Relaxed point defects in Mg2NaGaTe4 (Pnma)

Each is one defect in a periodic cell, named by the atoms that it adds and removes. Nearby atoms may have rearranged, and its site needn't be the most stable one. Unless it was free, the lattice is the bulk crystal's, which may come from another functional.

One Te vacancy (Ga8Mg16Na8Te31, charge +2), relaxed in r2SCAN+rVV10:
63
Lattice="0 9.3924 -7.3666 0 9.3924 7.3666 15.4636 0 0" pbc="T T T"
Mg 10.08 9.289 -6.183
Te 12.685 9.584 -5.22
Te 8.774 7.076 -5.116
Te 0.77 11.579 -5.096
Ga 6.545 12.133 -4.582
Na 5.691 7.108 -4.275
Mg 1.06 8.983 -4.161
Na 9.878 11.838 -3.161
Mg 13.214 4.843 -2.561
Ga 9.258 7.046 -2.521
Mg 13.097 14.181 -2.467
Mg 13.001 9.455 -2.417
Te 14.783 7.244 -2.238
Te 2.75 4.844 -2.051
Te 2.955 9.16 -2.101
Te 6.736 11.75 -2.065
Te 2.754 14.222 -1.992
Te 10.556 4.96 -1.672
Te 6.789 16.449 -1.699
Te 10.356 9.24 -1.638
Te 10.458 14.359 -1.57
Te 14.073 2.44 -1.392
Te 6.837 6.971 -1.365
Te 14.122 11.798 -1.427
Mg 5.391 4.571 -1.206
Mg 5.416 14.092 -1.158
Ga 1.589 16.42 -1.18
Ga 1.763 7.05 -1.081
Mg 5.523 9.395 -0.981
Na 1.599 2.35 -0.689
Na 1.66 11.646 -0.743
Na 13.762 16.483 0.688
Na 13.919 7.112 0.922
Mg 10.148 4.789 1.065
Mg 10.086 9.422 1.128
Ga 13.811 2.377 1.227
Ga 13.843 11.801 1.187
Mg 10.058 14.205 1.193
Te 8.622 2.369 1.331
Te 8.618 11.799 1.336
Te 1.307 16.297 1.433
Te 4.752 3.989 1.506
Te 1.472 6.969 1.514
Te 4.99 13.927 1.602
Te 5.01 9.629 1.814
Te 12.693 4.543 2.129
Te 12.677 9.654 2.095
Te 12.715 13.987 2.079
Te 9.083 7.074 2.208
Te 0.811 11.698 2.256
Na 6.077 6.68 2.414
Ga 6.293 11.885 2.53
Mg 2.356 13.981 2.529
Mg 2.233 4.544 2.689
Mg 2.28 9.381 2.675
Na 9.713 11.766 4.267
Ga 9.305 7.081 4.829
Mg 5.429 9.277 4.8
Mg 13.104 9.456 4.867
Te 14.654 7.109 5.065
Te 6.663 11.741 5.114
Te 2.745 9.243 5.434
Te 10.461 9.219 5.786

One Te vacancy (Ga8Mg16Na8Te31, charge -2), relaxed in r2SCAN+rVV10:
63
Lattice="0 9.3924 -7.3666 0 9.3924 7.3666 15.4636 0 0" pbc="T T T"
Mg 10.169 9.41 -6.163
Te 5.001 9.627 -5.783
Te 12.806 9.67 -5.281
Te 9.047 7.047 -5.151
Ga 6.142 11.794 -4.893
Mg 2.345 9.576 -4.837
Na 5.926 7.036 -4.506
Na 9.346 11.786 -2.825
Mg 12.998 4.781 -2.484
Ga 9.185 7.048 -2.511
Mg 13.006 9.31 -2.487
Mg 13.113 14.12 -2.528
Te 6.371 11.742 -2.259
Te 2.7 4.911 -2.17
Te 14.464 7.043 -2.176
Te 2.651 9.14 -2.127
Te 2.701 14.283 -2.107
Te 10.346 4.888 -1.626
Te 10.352 9.203 -1.626
Te 10.479 14.307 -1.589
Te 6.74 7.043 -1.539
Te 14.012 11.715 -1.451
Te 6.806 16.437 -1.519
Te 14.02 2.38 -1.448
Mg 5.246 4.657 -1.222
Mg 5.214 9.413 -1.223
Mg 5.311 14.076 -1.197
Ga 1.655 16.441 -1.106
Na 1.602 2.424 -0.955
Na 1.6 11.674 -0.96
Ga 1.505 6.987 -0.697
Na 14.419 7.046 0.975
Na 13.974 16.439 0.999
Ga 14.014 2.437 1.206
Mg 10.145 4.718 1.16
Mg 10.15 9.374 1.159
Ga 14.007 11.662 1.202
Mg 10.167 14.079 1.2
Te 8.665 2.364 1.534
Te 8.674 11.729 1.53
Te 1.507 16.437 1.498
Te 4.943 4.538 1.576
Te 4.948 9.542 1.578
Te 5.008 13.839 1.564
Te 12.795 4.616 2.042
Te 12.797 9.48 2.042
Te 1.018 2.671 2.079
Te 1.012 11.424 2.065
Te 12.802 13.82 2.087
Te 9.067 7.048 2.253
Mg 2.365 5.519 2.46
Mg 2.369 8.604 2.484
Ga 6.152 11.676 2.471
Mg 2.352 13.897 2.497
Na 6.052 7.038 2.838
Na 9.371 11.691 4.535
Mg 13.12 9.37 4.839
Ga 9.275 7.046 4.885
Te 6.397 11.72 5.107
Te 14.614 7.048 5.252
Te 2.702 9.214 5.274
Te 10.487 9.17 5.783
Mg 5.308 9.403 6.183

One Te vacancy (Ga8Mg16Na8Te31, charge +1, atomic moments summing to 0.5 μB), relaxed in r2SCAN+rVV10:
63
Lattice="0 9.3924 -7.3666 0 9.3924 7.3666 15.4636 0 0" pbc="T T T"
Mg 10.089 9.382 -6.177
Te 12.736 9.572 -5.251
Te 8.826 7.116 -5.109
Te 0.791 11.601 -5.061
Ga 6.228 11.393 -4.744
Na 5.683 7.277 -4.318
Mg 1.027 8.987 -4.158
Na 9.496 11.865 -2.98
Mg 13.214 4.843 -2.551
Ga 9.24 7.067 -2.507
Mg 13.076 14.171 -2.503
Mg 12.962 9.491 -2.444
Te 14.75 7.276 -2.233
Te 2.701 4.846 -2.095
Te 2.979 9.129 -2.146
Te 6.54 11.725 -2.081
Te 2.727 14.246 -2.019
Te 10.564 4.992 -1.654
Te 6.806 16.453 -1.706
Te 10.337 9.268 -1.621
Te 10.466 14.351 -1.543
Te 14.129 2.45 -1.395
Te 6.807 6.961 -1.396
Te 14.121 11.809 -1.443
Mg 5.391 14.096 -1.189
Ga 1.566 16.431 -1.213
Mg 5.305 4.586 -1.125
Ga 1.75 7.059 -1.115
Mg 5.543 9.406 -0.955
Na 1.666 11.618 -0.851
Na 1.68 2.37 -0.632
Na 13.806 16.491 0.665
Na 13.936 7.109 0.932
Mg 10.122 4.69 1.088
Ga 13.848 2.384 1.234
Mg 10.122 9.454 1.155
Ga 13.886 11.82 1.175
Mg 10.096 14.231 1.238
Te 8.629 2.342 1.437
Te 1.349 16.326 1.408
Te 1.49 6.978 1.485
Te 8.686 11.827 1.468
Te 4.848 4.03 1.569
Te 5.053 13.996 1.605
Te 5.059 9.63 1.837
Te 12.709 4.551 2.096
Te 12.732 9.671 2.081
Te 12.772 14.009 2.076
Te 9.201 7.067 2.209
Te 0.885 11.707 2.161
Na 6.224 6.633 2.396
Ga 6.297 11.919 2.545
Mg 2.407 14.002 2.48
Mg 2.347 4.552 2.619
Mg 2.321 9.382 2.641
Na 9.574 11.782 4.457
Ga 9.326 7.072 4.831
Mg 5.422 9.258 4.79
Mg 13.115 9.486 4.86
Te 14.624 7.114 5.049
Te 6.555 11.76 5.142
Te 2.728 9.252 5.409
Te 10.493 9.2 5.784

One Te vacancy (Ga8Mg16Na8Te31, charge -1, atomic moments summing to 0.4 μB), relaxed in r2SCAN+rVV10:
63
Lattice="0 9.3924 -7.3666 0 9.3924 7.3666 15.4636 0 0" pbc="T T T"
Mg 10.18 9.411 -6.128
Te 4.946 9.642 -5.79
Te 1.005 11.995 -5.283
Te 12.83 9.613 -5.227
Te 9.073 7.045 -5.142
Ga 6.128 11.789 -4.901
Mg 2.327 9.503 -4.783
Na 5.99 7.039 -4.581
Na 9.345 11.783 -2.829
Ga 9.219 7.047 -2.509
Mg 13.074 14.103 -2.517
Mg 13.054 4.789 -2.413
Mg 13.066 9.289 -2.417
Te 6.352 11.762 -2.277
Te 2.7 14.335 -2.237
Te 2.682 4.898 -2.112
Te 2.625 9.111 -2.041
Te 14.554 7.033 -1.941
Te 10.377 4.888 -1.62
Te 6.753 7.046 -1.584
Te 10.386 9.202 -1.626
Te 10.463 14.301 -1.556
Te 6.811 16.438 -1.484
Te 14.035 2.36 -1.421
Te 14.018 11.731 -1.424
Mg 5.281 4.667 -1.266
Mg 5.243 9.406 -1.261
Mg 5.285 14.1 -1.222
Ga 1.607 16.444 -1.183
Na 1.608 2.347 -0.959
Na 1.602 11.751 -1.019
Ga 1.609 6.952 -0.604
Na 13.913 16.435 0.88
Ga 13.981 2.391 1.222
Mg 10.122 4.703 1.157
Na 14.347 7.045 1.162
Mg 10.132 9.384 1.153
Ga 13.972 11.703 1.216
Mg 10.179 14.073 1.233
Te 1.459 16.438 1.435
Te 8.632 2.354 1.519
Te 5 4.575 1.533
Te 5.002 9.513 1.543
Te 8.64 11.733 1.507
Te 4.963 13.833 1.551
Te 1.005 11.505 2.043
Te 12.763 4.553 2.063
Te 12.768 9.54 2.067
Te 12.824 13.87 2.143
Mg 2.346 5.252 2.289
Te 9.113 7.047 2.277
Mg 2.36 8.91 2.365
Ga 6.139 11.688 2.461
Mg 2.34 13.969 2.531
Na 6.126 7.044 2.868
Na 9.377 11.698 4.519
Ga 9.282 7.048 4.912
Mg 13.077 9.385 4.856
Te 14.597 7.048 5.15
Te 6.386 11.706 5.087
Te 2.703 9.184 5.18
Te 10.465 9.184 5.816
Mg 5.294 9.388 6.167

One Na vacancy (Ga8Mg16Na7Te32, charge -1), relaxed in r2SCAN+rVV10:
63
Lattice="0 9.3924 -7.3666 0 9.3924 7.3666 15.4636 0 0" pbc="T T T"
Mg 10.091 9.397 -6.235
Te 4.991 9.63 -5.85
Te 12.728 9.605 -5.289
Te 0.914 11.772 -5.172
Te 9.103 7.045 -5.101
Mg 2.396 9.407 -4.873
Ga 6.131 11.786 -4.92
Na 6.05 7.045 -4.571
Na 9.328 11.736 -2.838
Mg 13.076 4.693 -2.512
Ga 9.308 7.044 -2.484
Mg 13.079 9.397 -2.511
Mg 13.083 14.081 -2.516
Te 6.319 11.727 -2.277
Te 14.566 7.045 -2.191
Te 2.757 4.911 -2.092
Te 2.759 9.181 -2.092
Te 2.693 14.282 -2.098
Te 10.462 4.889 -1.568
Te 6.829 7.047 -1.569
Te 10.463 9.199 -1.569
Te 10.454 14.304 -1.637
Te 14.156 2.353 -1.443
Te 14.16 11.737 -1.444
Mg 5.365 14.158 -1.295
Te 6.943 16.436 -1.26
Ga 1.568 7.046 -1.19
Ga 1.555 16.439 -1.198
Mg 5.371 4.706 -1.081
Mg 5.369 9.39 -1.078
Na 1.709 2.37 -0.797
Na 1.709 11.721 -0.798
Na 13.798 7.047 0.813
Na 13.786 16.438 0.817
Mg 10.093 14.085 1.132
Ga 13.919 2.358 1.183
Mg 10.064 4.749 1.219
Mg 10.062 9.339 1.216
Ga 13.922 11.729 1.183
Te 1.334 7.045 1.428
Te 1.337 16.438 1.436
Te 8.631 2.35 1.514
Te 8.633 11.739 1.511
Te 4.988 13.854 1.514
Te 5.156 4.68 1.702
Te 5.157 9.407 1.706
Te 12.731 4.501 2.078
Te 12.723 9.59 2.079
Te 12.735 13.877 2.075
Te 8.845 7.044 2.204
Te 0.918 11.709 2.194
Ga 6.131 11.698 2.444
Mg 2.488 4.725 2.47
Mg 2.488 9.365 2.472
Mg 2.396 14.077 2.494
Na 9.332 11.746 4.522
Ga 9.215 7.045 4.788
Mg 13.083 9.4 4.852
Te 6.32 11.763 5.087
Te 14.555 7.045 5.185
Te 2.698 9.202 5.269
Te 10.453 9.178 5.729
Mg 5.369 9.329 6.072

One Mg vacancy (Ga8Mg15Na8Te32, charge -2), loosely relaxed in r2SCAN+rVV10:
63
Lattice="0 9.3924 -7.3666 0 9.3924 7.3666 15.4636 0 0" pbc="T T T"
Mg 10.074 9.331 -6.201
Te 5.038 9.463 -5.829
Te 12.69 9.499 -5.267
Te 8.943 7.005 -5.131
Ga 6.145 11.693 -5.013
Te 0.865 11.832 -5.025
Mg 2.36 9.507 -4.942
Na 5.854 6.955 -4.361
Na 9.335 11.743 -2.803
Mg 13.036 14.124 -2.567
Ga 9.244 7.036 -2.508
Mg 13.078 9.32 -2.495
Mg 13.133 4.697 -2.376
Te 2.782 14.533 -2.43
Te 2.78 5.053 -2.263
Te 6.333 11.74 -2.34
Te 2.729 9.308 -2.153
Te 14.516 7.055 -1.791
Te 10.442 4.896 -1.608
Te 10.431 9.174 -1.605
Te 10.419 14.316 -1.591
Te 6.751 16.44 -1.591
Te 14.219 2.325 -1.395
Te 6.82 7.047 -1.448
Te 13.965 11.75 -1.437
Na 1.553 12 -1.257
Mg 5.233 14.081 -1.278
Ga 1.646 16.5 -1.267
Mg 5.325 9.428 -1.169
Mg 5.325 4.683 -1.119
Ga 1.654 7.164 -1.144
Na 1.936 2.755 -0.463
Na 13.922 16.39 0.906
Mg 10.111 4.705 1.176
Mg 10.157 9.297 1.187
Ga 13.901 11.74 1.189
Mg 10.147 14.1 1.202
Ga 14.004 2.231 1.261
Te 1.9 6.916 1.406
Na 14.377 6.951 1.406
Te 1.453 16.467 1.374
Te 8.686 2.321 1.542
Te 4.708 4.221 1.507
Te 5.075 13.839 1.501
Te 5.08 9.566 1.623
Te 8.741 11.705 1.551
Te 0.988 11.762 1.87
Te 12.739 4.433 2.046
Te 12.805 9.54 2.083
Te 8.911 7.012 2.214
Te 12.767 13.881 2.177
Mg 2.392 9.412 2.445
Mg 2.435 14.083 2.38
Ga 6.24 11.715 2.461
Na 5.584 6.78 2.858
Na 9.342 11.732 4.577
Ga 9.209 7.043 4.829
Mg 13.094 9.416 4.884
Te 6.351 11.747 5.092
Te 14.533 7.05 5.242
Te 2.566 9.434 5.284
Te 10.435 9.166 5.749
Mg 5.229 9.391 6.106

One Mg vacancy (Ga8Mg15Na8Te32, charge -1, atomic moments summing to 0.6 μB), relaxed in r2SCAN+rVV10:
63
Lattice="0 9.3924 -7.3666 0 9.3924 7.3666 15.4636 0 0" pbc="T T T"
Mg 10.054 9.371 -6.181
Te 4.987 9.534 -5.815
Te 12.686 9.48 -5.26
Te 8.954 7.026 -5.122
Te 0.855 11.809 -5.024
Mg 2.298 9.449 -4.949
Ga 6.12 11.715 -4.897
Na 5.911 7.008 -4.397
Na 9.354 11.777 -2.829
Mg 13.027 14.113 -2.585
Ga 9.253 7.044 -2.504
Mg 13.059 9.327 -2.482
Mg 13.125 4.68 -2.37
Te 2.84 14.452 -2.441
Te 6.355 11.743 -2.263
Te 2.73 5.007 -2.231
Te 2.707 9.258 -2.154
Te 14.468 7.051 -1.716
Te 10.432 4.894 -1.612
Te 10.409 9.196 -1.602
Te 10.433 14.329 -1.566
Te 6.77 16.471 -1.579
Te 14.226 2.317 -1.39
Te 6.815 7.065 -1.439
Te 13.971 11.755 -1.448
Ga 1.652 16.479 -1.37
Na 1.548 11.944 -1.265
Ga 1.592 7.124 -1.17
Mg 5.303 9.421 -1.151
Mg 5.3 14.111 -1.23
Mg 5.297 4.75 -1.126
Na 1.874 2.64 -0.511
Na 13.92 16.399 0.816
Mg 10.106 4.721 1.169
Mg 10.137 9.329 1.187
Ga 13.89 11.741 1.181
Mg 10.166 14.111 1.231
Ga 13.98 2.217 1.266
Te 1.472 16.406 1.285
Te 1.977 6.844 1.393
Te 8.612 2.366 1.523
Te 4.618 4.216 1.535
Na 14.389 6.95 1.467
Te 5.047 13.872 1.537
Te 5.106 9.586 1.637
Te 8.721 11.735 1.56
Te 0.983 11.717 1.864
Te 12.729 4.424 2.032
Te 12.79 9.546 2.065
Te 8.951 7.029 2.241
Te 12.802 13.902 2.175
Mg 2.431 9.391 2.418
Mg 2.403 14.04 2.387
Ga 6.233 11.758 2.487
Na 5.775 6.797 2.794
Na 9.327 11.723 4.586
Ga 9.239 7.064 4.859
Mg 13.101 9.431 4.858
Te 14.572 7.046 5.118
Te 6.332 11.795 5.126
Te 2.604 9.397 5.245
Te 10.46 9.186 5.774
Mg 5.257 9.416 6.118

One Ga vacancy (Ga7Mg16Na8Te32, charge -3), loosely relaxed in r2SCAN+rVV10:
63
Lattice="0 9.3924 -7.3666 0 9.3924 7.3666 15.4636 0 0" pbc="T T T"
Mg 10.28 9.6 -6.151
Te 5.018 9.674 -5.937
Te 12.923 9.634 -5.284
Te 1.094 11.741 -5.152
Te 9.384 7.1 -5.124
Na 6.309 7.274 -4.855
Mg 2.557 9.262 -4.946
Na 8.652 11.741 -2.838
Mg 13.068 4.625 -2.509
Ga 9.299 7.118 -2.484
Mg 12.961 9.456 -2.5
Mg 12.961 14.031 -2.501
Te 5.728 11.736 -2.42
Te 14.387 7.069 -2.161
Te 2.433 4.757 -2.1
Te 2.724 8.983 -2.133
Te 2.719 14.491 -2.137
Te 6.768 7.106 -1.753
Na 8.84 2.351 -1.712
Te 6.769 16.373 -1.748
Te 10.472 4.978 -1.578
Te 10.303 9.383 -1.578
Te 10.304 14.099 -1.576
Te 14.283 2.351 -1.473
Te 14.182 11.742 -1.504
Na 1.879 11.735 -1.262
Mg 5.108 4.907 -1.221
Ga 1.411 6.977 -1.205
Ga 1.414 16.5 -1.205
Mg 5.32 9.444 -1.118
Mg 5.319 14.031 -1.125
Na 3.056 2.348 -0.177
Na 13.659 7.053 0.795
Na 13.666 16.436 0.805
Ga 14.064 11.743 1.124
Ga 14.164 2.352 1.168
Mg 10.28 4.493 1.214
Mg 10.137 9.505 1.254
Mg 10.14 13.981 1.255
Te 5.015 4.427 1.42
Te 1.198 7.069 1.429
Te 1.205 16.413 1.431
Te 8.674 2.352 1.484
Te 5.113 9.5 1.668
Te 5.104 13.971 1.659
Te 1.151 11.738 1.772
Te 12.922 4.463 2.08
Te 12.825 9.651 2.059
Te 12.829 13.839 2.061
Te 9.392 6.993 2.247
Te 8.788 11.744 2.252
Mg 2.555 4.829 2.417
Na 6.331 6.806 2.516
Mg 2.428 9.342 2.471
Mg 2.424 14.134 2.47
Ga 6.134 11.739 2.555
Ga 9.3 6.973 4.887
Mg 13.066 9.47 4.858
Te 5.874 11.739 5.141
Te 14.386 7.028 5.212
Te 2.438 9.326 5.268
Te 10.47 9.115 5.79
Mg 5.11 9.181 6.156

One Ga vacancy (Ga7Mg16Na8Te32, charge -2, atomic moments summing to 0.5 μB), loosely relaxed in r2SCAN+rVV10:
63
Lattice="0 9.3924 -7.3666 0 9.3924 7.3666 15.4636 0 0" pbc="T T T"
Mg 10.255 9.555 -6.144
Te 4.969 10.061 -5.997
Te 12.881 9.59 -5.25
Te 9.285 7.1 -5.101
Te 0.961 11.744 -5.062
Mg 2.531 9.409 -4.922
Na 6.233 7.461 -4.849
Na 8.757 11.741 -2.849
Mg 13.073 4.639 -2.463
Ga 9.241 7.086 -2.461
Mg 12.891 9.422 -2.457
Mg 12.894 14.061 -2.458
Te 5.847 11.74 -2.383
Te 2.458 4.818 -2.198
Te 2.787 14.43 -2.154
Te 14.386 7.083 -2.068
Te 2.778 9.05 -2.15
Te 6.682 7.051 -1.759
Na 8.899 2.349 -1.727
Te 6.691 16.426 -1.745
Te 10.464 4.978 -1.567
Te 10.242 9.339 -1.546
Te 14.033 11.741 -1.458
Te 10.247 14.143 -1.548
Te 14.281 2.347 -1.41
Na 1.655 11.741 -1.385
Mg 5.102 4.789 -1.292
Ga 1.453 7.026 -1.281
Ga 1.461 16.453 -1.287
Mg 5.371 9.462 -1.082
Mg 5.376 14.016 -1.08
Na 2.383 2.346 -0.431
Na 13.922 7.05 0.962
Na 13.931 16.434 0.955
Ga 14.03 2.349 1.22
Mg 10.254 4.54 1.22
Ga 14.022 11.743 1.168
Mg 10.159 9.459 1.278
Mg 10.162 14.026 1.276
Te 4.976 4.03 1.365
Te 1.472 7.03 1.367
Te 1.483 16.454 1.363
Te 8.71 2.353 1.483
Te 5.21 9.487 1.679
Te 1.152 11.739 1.701
Te 5.204 13.991 1.681
Te 12.88 4.5 2.116
Te 12.848 9.618 2.106
Te 12.853 13.872 2.102
Te 9.286 6.991 2.271
Te 8.893 11.745 2.257
Mg 2.535 4.684 2.439
Mg 2.507 9.402 2.379
Mg 2.503 14.078 2.381
Na 6.232 6.626 2.528
Ga 6.268 11.74 2.493
Ga 9.247 7.006 4.911
Mg 13.077 9.449 4.905
Te 5.947 11.741 5.061
Te 2.469 9.269 5.168
Te 14.394 7.007 5.293
Te 10.466 9.115 5.803
Mg 5.108 9.299 6.081

One interstitial Te atom (Ga8Mg16Na8Te33, charge -2), loosely relaxed in r2SCAN+rVV10:
65
Lattice="0 9.3924 -7.3666 0 9.3924 7.3666 15.4636 0 0" pbc="T T T"
Mg 10.016 9.273 -6.148
Te 5.431 9.46 -5.496
Te 12.624 9.549 -5.258
Mg 2.607 9.843 -5.17
Te 8.942 6.982 -5.014
Ga 6.391 11.753 -4.77
Te 0.472 11.679 -4.427
Na 5.784 6.714 -4.219
Na 9.577 11.691 -2.799
Te 2.945 5.18 -2.688
Mg 12.947 9.338 -2.502
Mg 13.02 4.682 -2.353
Ga 9.111 7.022 -2.378
Mg 12.963 14.173 -2.444
Te 2.745 14.178 -2.282
Te 14.546 7.054 -2.197
Te 2.773 9.291 -2.23
Te 6.579 11.737 -2.155
Te 14.408 16.376 -1.577
Te 10.433 4.946 -1.474
Ga 1.659 7.062 -1.481
Te 10.339 14.328 -1.514
Ga 1.59 16.373 -1.468
Te 6.733 6.823 -1.364
Te 10.391 9.108 -1.447
Mg 5.46 9.297 -1.413
Mg 5.393 14.116 -1.353
Te 14.038 2.331 -1.258
Na 1.25 11.742 -1.318
Te 13.682 11.721 -1.269
Te 6.693 16.583 -1.286
Mg 4.808 4.075 -0.878
Te 2.754 2.273 0.009
Na 14.136 7.025 0.92
Te 1.697 6.764 1.125
Te 1.973 16.63 1.124
Mg 10.08 4.825 1.293
Ga 13.797 11.694 1.321
Mg 10.157 14.128 1.271
Ga 13.875 2.358 1.391
Mg 10.192 9.29 1.353
Te 5.213 9.544 1.365
Te 5.22 13.755 1.404
Te 8.836 2.365 1.595
Na 14.437 16.491 1.664
Te 5.37 4.621 1.823
Te 0.998 11.704 1.773
Te 8.871 11.704 1.776
Mg 2.525 9.292 1.936
Mg 2.552 14.069 1.979
Mg 2.557 4.165 2.141
Te 12.719 4.617 2.145
Te 12.804 13.912 2.228
Te 8.842 7.077 2.347
Te 12.866 9.455 2.281
Ga 6.296 11.64 2.431
Na 5.627 7.292 3.274
Te 2.831 8.883 4.659
Na 1.35 11.752 4.837
Na 9.348 11.768 4.817
Ga 9.058 7.046 4.972
Mg 13.037 9.306 5.096
Te 6.374 11.641 5.06
Te 10.377 9.14 5.833
Mg 4.824 9.786 6.489

One interstitial Na atom (Ga8Mg16Na9Te32, charge +1), loosely relaxed in r2SCAN+rVV10:
65
Lattice="0 9.3924 -7.3666 0 9.3924 7.3666 15.4636 0 0" pbc="T T T"
Mg 10.13 9.325 -6.186
Te 4.99 9.503 -5.838
Te 12.753 9.574 -5.281
Te 0.832 11.741 -5.172
Te 8.949 7.041 -5.141
Mg 2.351 9.392 -4.98
Ga 6.149 11.627 -4.896
Na 5.932 7.028 -4.399
Na 9.331 11.747 -2.866
Mg 13.027 14.069 -2.551
Mg 13.095 4.72 -2.526
Ga 9.178 7.041 -2.53
Mg 13.095 9.37 -2.522
Te 6.336 11.69 -2.276
Te 2.648 4.885 -2.199
Te 2.648 9.196 -2.196
Te 2.682 14.258 -2.07
Te 10.406 4.894 -1.62
Te 14.417 7.044 -1.628
Te 10.406 9.189 -1.619
Te 10.429 14.282 -1.612
Te 6.81 16.428 -1.646
Te 14.1 2.347 -1.471
Te 14.103 11.741 -1.47
Te 6.776 7.037 -1.427
Mg 5.252 4.694 -1.188
Ga 1.576 7.04 -1.248
Mg 5.253 9.38 -1.19
Mg 5.35 14.084 -1.25
Ga 1.545 16.435 -1.216
Na 1.644 2.387 -0.801
Na 1.645 11.695 -0.796
Na 11.883 7.042 0.096
Na 13.717 16.437 0.732
Ga 13.868 2.355 1.143
Ga 13.87 11.732 1.143
Mg 9.983 4.565 1.171
Mg 9.985 9.518 1.172
Mg 10.127 14.148 1.179
Te 1.984 7.042 1.334
Te 1.249 16.433 1.399
Te 8.608 2.23 1.488
Te 8.606 11.851 1.489
Te 4.987 13.951 1.526
Te 5.037 4.388 1.587
Te 5.044 9.675 1.587
Te 12.676 4.517 2.023
Na 14.579 7.044 1.957
Te 12.679 9.57 2.025
Te 12.754 13.905 2.082
Te 9.139 7.043 2.181
Te 0.833 11.728 2.199
Mg 2.35 14.079 2.384
Mg 2.44 4.584 2.537
Mg 2.445 9.497 2.536
Ga 6.148 11.831 2.47
Na 6.063 7.029 2.705
Na 9.33 11.718 4.502
Ga 9.288 7.036 4.828
Mg 13.026 9.413 4.815
Te 14.532 7.046 5.124
Te 6.335 11.777 5.09
Te 2.687 9.215 5.296
Te 10.43 9.181 5.758
Mg 5.353 9.382 6.12

One interstitial Mg atom (Ga8Mg17Na8Te32, charge +2), relaxed in r2SCAN+rVV10:
65
Lattice="0 9.3924 -7.3666 0 9.3924 7.3666 15.4636 0 0" pbc="T T T"
Mg 10.208 9.398 -6.162
Te 4.93 9.708 -5.821
Te 12.836 9.579 -5.171
Te 9.11 7.091 -5.089
Ga 6.293 11.735 -4.77
Mg 2.311 9.348 -4.721
Na 6.115 7.128 -4.514
Na 9.544 11.739 -2.937
Mg 12.999 4.814 -2.532
Ga 9.316 7.135 -2.47
Mg 13.13 9.373 -2.387
Mg 13.127 14.104 -2.388
Te 14.665 7.015 -2.206
Te 6.507 11.735 -2.171
Te 2.762 9.108 -2.006
Te 2.768 14.379 -2.005
Te 2.77 4.745 -1.912
Te 10.409 4.98 -1.574
Te 6.851 7.162 -1.495
Te 10.49 9.248 -1.533
Te 10.489 14.232 -1.53
Te 6.855 16.319 -1.496
Te 13.466 2.342 -1.354
Te 14.203 11.739 -1.411
Mg 5.514 4.813 -1.215
Mg 5.363 9.451 -1.06
Mg 5.372 14.026 -1.062
Ga 1.574 6.973 -1.045
Ga 1.573 16.507 -1.042
Na 1.746 11.744 -0.842
Mg 3.384 2.347 0.045
Na 13.745 7.026 0.764
Na 13.734 16.451 0.755
Ga 13.854 2.348 1.211
Mg 10.204 4.69 1.202
Mg 10.086 9.392 1.232
Ga 13.895 11.741 1.202
Mg 10.087 14.087 1.236
Te 8.658 2.347 1.455
Te 4.936 4.376 1.551
Te 1.283 7.056 1.556
Te 8.604 11.74 1.578
Te 1.273 16.42 1.556
Te 1.068 2.349 1.747
Te 5.029 9.569 1.715
Te 5.027 13.906 1.713
Te 12.749 9.58 2.077
Te 0.949 11.74 2.133
Te 12.752 13.901 2.08
Te 12.831 4.506 2.195
Te 9.113 6.997 2.281
Mg 2.318 4.738 2.648
Mg 2.415 9.393 2.599
Ga 6.178 11.739 2.595
Mg 2.415 14.088 2.598
Na 6.118 6.957 2.854
Na 9.492 11.74 4.566
Mg 13.002 9.269 4.829
Ga 9.321 6.956 4.899
Te 14.667 7.07 5.159
Na 0.791 11.74 5.191
Te 6.393 11.739 5.23
Te 2.765 9.345 5.456
Te 10.413 9.112 5.794
Mg 5.508 9.272 6.146

One interstitial Mg atom (Ga8Mg17Na8Te32, charge +1, atomic moments summing to 0.5 μB), relaxed in r2SCAN+rVV10:
65
Lattice="0 9.3924 -7.3666 0 9.3924 7.3666 15.4636 0 0" pbc="T T T"
Mg 10.222 9.407 -6.156
Te 4.929 9.707 -5.851
Te 12.844 9.582 -5.18
Te 9.12 7.097 -5.086
Mg 2.322 9.325 -4.752
Ga 6.284 11.738 -4.783
Na 6.116 7.161 -4.554
Na 9.517 11.744 -2.935
Mg 12.984 4.853 -2.521
Ga 9.27 7.131 -2.459
Mg 13.084 9.361 -2.392
Mg 13.091 14.116 -2.396
Te 14.613 7.042 -2.157
Te 6.521 11.741 -2.163
Te 2.788 9.156 -2.045
Te 2.782 14.324 -2.037
Te 2.711 4.669 -1.864
Te 10.391 4.99 -1.569
Te 6.797 7.133 -1.52
Te 10.443 9.25 -1.533
Te 10.452 14.233 -1.533
Te 6.798 16.346 -1.525
Te 13.432 2.349 -1.367
Te 14.149 11.737 -1.428
Mg 5.458 4.754 -1.263
Mg 5.361 9.463 -1.066
Mg 5.36 14.019 -1.062
Ga 1.59 7.01 -1.044
Ga 1.587 16.465 -1.042
Na 1.699 11.737 -0.889
Mg 3.322 2.347 0.031
Na 13.814 7.039 0.82
Na 13.81 16.446 0.82
Ga 13.862 2.351 1.196
Mg 10.219 4.683 1.207
Mg 10.113 9.38 1.242
Ga 13.907 11.74 1.198
Mg 10.118 14.1 1.244
Te 8.688 2.349 1.465
Te 4.935 4.378 1.516
Te 1.329 7.11 1.601
Te 8.668 11.742 1.575
Te 1.327 16.36 1.594
Te 5.068 9.579 1.726
Te 5.068 13.902 1.728
Te 1.051 2.346 1.78
Te 12.763 9.575 2.092
Te 0.981 11.738 2.089
Te 12.77 13.906 2.095
Te 12.843 4.513 2.183
Te 9.118 6.992 2.282
Mg 2.328 4.757 2.616
Ga 6.242 11.739 2.602
Mg 2.46 9.424 2.654
Mg 2.463 14.049 2.656
Na 6.116 6.928 2.808
Na 9.564 11.739 4.557
Mg 12.986 9.24 4.842
Ga 9.273 6.957 4.908
Na 0.741 11.742 5.127
Te 14.616 7.049 5.213
Te 6.525 11.734 5.221
Te 2.706 9.402 5.502
Te 10.394 9.098 5.801
Mg 5.455 9.327 6.106
